Relaxed structures from a DFT study of a free-standing (210) film of 8 cation layers cut from antipolar orthorhombic (Pbca) Hf0.5Zr0.5O2; indexed on a 10.0 × 5.2 × 5.1 Å cell, Hf and Zr in alternate planes, bare

They can include metastable forms, forms that only their symmetry keeps from distorting, and reference structures, such as a clean host or a free molecule. Many lattices were held, and may come from another functional. Learned potentials proposed many of the starting structures, and made any amorphous part.

A film (16 Hf, 64 O and 16 Zr atoms), relaxed in r2SCAN+rVV10:
96
Lattice="5.0634 0 0 0 14.4991 0 0 0 27" pbc="T T F"
O 4.613 0.869 7.033
O 0.017 3.723 7.014
O 2.985 8.119 7.033
O 2.517 10.972 7.015
O 2.451 3.522 7.083
O 0.083 10.771 7.083
Zr 1.263 5.278 7.404
Zr 1.271 12.528 7.405
Hf 1.167 1.931 7.488
Hf 1.367 9.181 7.488
O 0.479 7.212 7.553
O 2.055 14.462 7.553
O 3.117 5.667 8.23
O 4.481 12.916 8.23
Zr 3.766 3.719 8.687
Zr 3.832 10.968 8.688
Hf 3.811 0.283 8.768
Hf 3.786 7.533 8.768
O 2.537 1.987 9.111
O 5.061 9.236 9.111
O 0.024 2.047 9.201
O 0.599 4.848 9.193
O 2.51 9.296 9.201
O 1.935 12.097 9.193
O 2.519 7.138 10.532
O 0.015 14.387 10.532
O 3.135 4.338 10.607
O 4.463 11.588 10.607
O 5.055 7.029 10.653
O 2.542 14.278 10.653
Zr 1.303 1.609 10.886
Zr 1.231 8.858 10.886
Hf 1.302 5.401 11.041
Hf 1.232 12.65 11.042
O 0.635 3.446 11.532
O 1.9 10.696 11.532
O 3.2 1.924 11.865
O 4.397 9.174 11.865
Zr 3.788 7.233 12.375
Zr 3.81 14.483 12.375
Hf 3.82 3.753 12.503
Hf 3.777 11.003 12.503
O 0.007 5.553 12.731
O 2.526 12.803 12.731
O 0.67 0.956 12.769
O 2.545 5.463 12.8
O 1.864 8.206 12.769
O 5.052 12.713 12.8
O 3.162 0.589 14.247
O 5.041 3.229 14.249
O 2.502 3.323 14.18
O 4.435 7.839 14.248
O 2.556 10.478 14.249
O 0.032 10.573 14.18
Zr 1.244 5.068 14.495
Zr 1.29 12.318 14.495
Hf 1.275 1.572 14.631
Hf 1.259 8.821 14.631
O 1.905 6.891 15.137
O 0.629 14.14 15.137
O 4.398 5.37 15.458
O 3.199 12.619 15.458
Zr 3.758 3.404 15.951
Zr 3.839 10.654 15.951
Hf 3.773 7.206 16.121
Hf 3.824 14.456 16.121
O 5.047 1.754 16.331
O 2.55 9.003 16.331
O 1.904 4.464 16.407
O 0.63 11.713 16.407
O 2.52 1.645 16.45
O 0.014 8.895 16.45
O 4.517 3.962 17.801
O 0 6.737 17.786
O 3.08 11.211 17.801
O 2.534 13.987 17.786
O 2.557 6.797 17.885
O 5.04 14.046 17.885
Zr 1.262 1.278 18.226
Zr 1.272 8.528 18.226
Hf 1.311 5.089 18.315
Hf 1.223 12.339 18.315
O 1.98 3.142 18.763
O 0.554 10.392 18.763
O 4.537 1.619 19.47
Zr 3.922 6.866 19.542
O 3.06 8.869 19.47
Zr 3.675 14.115 19.542
Hf 3.821 3.547 19.564
Hf 3.777 10.796 19.565
O 2.643 5.26 19.912
O 4.954 12.509 19.912
O 2.015 0.64 19.965
O 0.03 5.062 19.986
O 0.519 7.889 19.965
O 2.504 12.312 19.985
